Relaxed structures from a DFT study of these cases:
- Mg in place of one Cu atom in the top plane of the Cu(110) surface
- Mg in place of one Cu atom 1.2 Å below the Cu(110) surface
- Mg in place of one Cu atom 2.5 Å below the Cu(110) surface
- Mg in place of one Cu atom 3.7 Å below the Cu(110) surface

They can include metastable forms, forms that only their symmetry keeps from distorting, and reference structures, such as a clean host or a free molecule. Many lattices were held, and may come from another functional. Learned potentials proposed many of the starting structures, and made any amorphous part.

A slab (53 Cu and 1 Mg atoms), relaxed in rev-vdW-DF2 with the first 18 atoms held:
54
Lattice="7.6515 0 0 -2.5505 7.2139 0 0 0 23.7" pbc="T T F"
Cu 0 0 5.5
Cu 3.401 1.202 5.5
Cu -0.85 2.405 5.5
Cu 2.551 3.607 5.5
Cu -1.7 4.809 5.5
Cu 1.7 6.012 5.5
Cu 5.526 0.601 6.775
Cu 1.275 1.803 6.775
Cu 4.676 3.006 6.775
Cu 0.425 4.208 6.775
Cu 3.826 5.41 6.775
Cu -0.425 6.613 6.775
Cu 0 0 8.05
Cu 3.401 1.202 8.05
Cu -0.85 2.405 8.05
Cu 2.551 3.607 8.05
Cu -1.7 4.809 8.05
Cu 1.7 6.012 8.05
Cu 5.527 0.602 9.333
Cu 1.275 1.803 9.332
Cu 4.675 3.005 9.327
Cu 0.426 4.209 9.327
Cu 3.826 5.411 9.332
Cu -0.426 6.612 9.333
Cu 0 0 10.61
Cu 3.399 1.201 10.609
Cu -0.85 2.406 10.603
Cu 2.551 3.607 10.608
Cu 5.951 4.808 10.603
Cu 1.702 6.013 10.609
Cu 5.53 0.602 11.896
Cu 1.269 1.799 11.894
Cu 4.674 3.002 11.884
Cu 0.427 4.211 11.884
Cu 3.832 5.415 11.894
Cu -0.43 6.611 11.896
Cu -0.849 2.405 13.147
Cu 2.55 3.607 13.148
Cu 5.95 4.808 13.147
Cu 0 0 13.2
Cu 3.39 1.197 13.155
Cu 1.711 6.016 13.155
Cu 5.526 0.611 14.484
Cu 1.27 1.807 14.485
Cu 4.655 2.995 14.46
Cu 0.446 4.219 14.46
Cu 3.831 5.407 14.485
Cu -0.425 6.603 14.484
Cu 3.385 1.194 15.64
Cu -0.863 2.449 15.61
Cu 2.55 3.607 15.639
Cu 5.964 4.764 15.61
Cu 1.717 6.02 15.64
Mg 0 -0.001 16.023

A slab (53 Cu and 1 Mg atoms), relaxed in rev-vdW-DF2 with the first 18 atoms held:
54
Lattice="7.6515 0 0 -2.5505 7.2139 0 0 0 23.7" pbc="T T F"
Cu 0 0 5.5
Cu 3.401 1.202 5.5
Cu -0.85 2.405 5.5
Cu 2.551 3.607 5.5
Cu -1.7 4.809 5.5
Cu 1.7 6.012 5.5
Cu 5.526 0.601 6.775
Cu 1.275 1.803 6.775
Cu 4.676 3.006 6.775
Cu 0.425 4.208 6.775
Cu 3.826 5.41 6.775
Cu -0.425 6.613 6.775
Cu 0 0 8.05
Cu 3.401 1.202 8.05
Cu -0.85 2.405 8.05
Cu 2.551 3.607 8.05
Cu -1.7 4.809 8.05
Cu 1.7 6.012 8.05
Cu 5.526 0.602 9.329
Cu 1.276 1.803 9.332
Cu 4.676 3.007 9.331
Cu 0.425 4.209 9.33
Cu 3.825 5.41 9.331
Cu -0.426 6.613 9.332
Cu 0.005 0.003 10.609
Cu 3.394 1.201 10.609
Cu -0.841 2.408 10.607
Cu 2.546 3.606 10.61
Cu -1.697 4.812 10.61
Cu 1.692 6.011 10.607
Cu 5.526 0.603 11.868
Cu 1.276 1.81 11.91
Cu 4.685 3.006 11.877
Cu 0.424 4.211 11.907
Cu 3.816 5.412 11.877
Cu -0.427 6.609 11.91
Cu 0.017 0.008 13.16
Cu 3.381 1.199 13.16
Cu -0.828 2.399 13.164
Cu 2.55 3.594 13.17
Cu -1.702 4.828 13.17
Cu 1.677 6.023 13.165
Cu 5.525 0.605 14.391
Cu 4.704 2.999 14.404
Cu 3.795 5.424 14.405
Cu 1.285 1.787 14.569
Cu -0.437 6.637 14.569
Mg 0.424 4.212 14.727
Cu 3.467 1.231 15.649
Cu 5.032 7.194 15.649
Cu 6.656 2.305 15.716
Cu 2.744 3.629 15.709
Cu 5.755 4.793 15.71
Cu 1.842 6.119 15.716

A slab (53 Cu and 1 Mg atoms), relaxed in rev-vdW-DF2 with the first 18 atoms held:
54
Lattice="7.6515 0 0 -2.5505 7.2139 0 0 0 23.7" pbc="T T F"
Cu 0 0 5.5
Cu 3.401 1.202 5.5
Cu -0.85 2.405 5.5
Cu 2.551 3.607 5.5
Cu -1.7 4.809 5.5
Cu 1.7 6.012 5.5
Cu 5.526 0.601 6.775
Cu 1.275 1.803 6.775
Cu 4.676 3.006 6.775
Cu 0.425 4.208 6.775
Cu 3.826 5.41 6.775
Cu -0.425 6.613 6.775
Cu 0 0 8.05
Cu 3.401 1.202 8.05
Cu -0.85 2.405 8.05
Cu 2.551 3.607 8.05
Cu -1.7 4.809 8.05
Cu 1.7 6.012 8.05
Cu 5.523 0.604 9.331
Cu 1.27 1.804 9.325
Cu 4.68 3.006 9.338
Cu 0.421 4.208 9.338
Cu 3.831 5.41 9.325
Cu -0.422 6.61 9.331
Cu 0 0 10.588
Cu 3.389 1.206 10.602
Cu -0.849 2.401 10.63
Cu 2.55 3.607 10.599
Cu -1.702 4.813 10.63
Cu 1.712 6.008 10.602
Cu 5.483 0.61 11.886
Cu 1.298 1.836 11.886
Cu 4.658 2.996 11.906
Cu 0.443 4.218 11.906
Cu 3.803 5.378 11.886
Cu -0.381 6.603 11.886
Cu 3.38 1.197 13.196
Cu 6.789 2.435 13.178
Cu 2.55 3.607 13.196
Cu -1.688 4.779 13.178
Cu 1.722 6.017 13.196
Mg -2.551 7.213 13.202
Cu 5.485 0.609 14.547
Cu 1.296 1.831 14.544
Cu 4.66 2.999 14.512
Cu 0.441 4.215 14.512
Cu 3.804 5.383 14.545
Cu -0.384 6.605 14.546
Cu -0.848 2.399 15.647
Cu -1.702 4.815 15.647
Cu 0 0 15.732
Cu 3.388 1.208 15.709
Cu 2.55 3.607 15.712
Cu 1.712 6.006 15.709

A slab (53 Cu and 1 Mg atoms), relaxed in rev-vdW-DF2 with the first 18 atoms held:
54
Lattice="7.6515 0 0 -2.5505 7.2139 0 0 0 23.7" pbc="T T F"
Cu 0 0 5.5
Cu 3.401 1.202 5.5
Cu -0.85 2.405 5.5
Cu 2.551 3.607 5.5
Cu -1.7 4.809 5.5
Cu 1.7 6.012 5.5
Cu 5.526 0.601 6.775
Cu 1.275 1.803 6.775
Cu 4.676 3.006 6.775
Cu 0.425 4.208 6.775
Cu 3.826 5.41 6.775
Cu -0.425 6.613 6.775
Cu 0 0 8.05
Cu 3.401 1.202 8.05
Cu -0.85 2.405 8.05
Cu 2.551 3.607 8.05
Cu -1.7 4.809 8.05
Cu 1.7 6.012 8.05
Cu 5.536 0.598 9.323
Cu 1.275 1.804 9.311
Cu 4.666 3.009 9.323
Cu 0.426 4.204 9.346
Cu 3.826 5.41 9.319
Cu -0.426 6.617 9.346
Cu 3.44 1.191 10.605
Cu 6.762 2.416 10.605
Cu 2.568 3.636 10.604
Cu 5.939 4.803 10.619
Cu 1.713 6.018 10.619
Cu 5.084 7.184 10.604
Cu 5.549 0.605 11.912
Mg 1.275 1.803 11.94
Cu 4.653 3.002 11.912
Cu 0.414 4.236 11.91
Cu 3.826 5.41 11.912
Cu -0.414 6.584 11.91
Cu 3.456 1.195 13.219
Cu 6.747 2.412 13.219
Cu 2.581 3.643 13.224
Cu 5.934 4.801 13.185
Cu 1.718 6.02 13.185
Cu 5.071 7.178 13.224
Cu 5.538 0.594 14.549
Cu 4.664 3.013 14.549
Cu 0.428 4.195 14.482
Cu -0.427 6.626 14.482
Cu 1.275 1.804 14.58
Cu 3.826 5.41 14.553
Cu 3.405 1.195 15.693
Cu 6.797 2.412 15.693
Cu 2.536 3.612 15.703
Cu -1.673 4.819 15.664
Cu 1.673 6.003 15.664
Cu -2.537 7.21 15.703
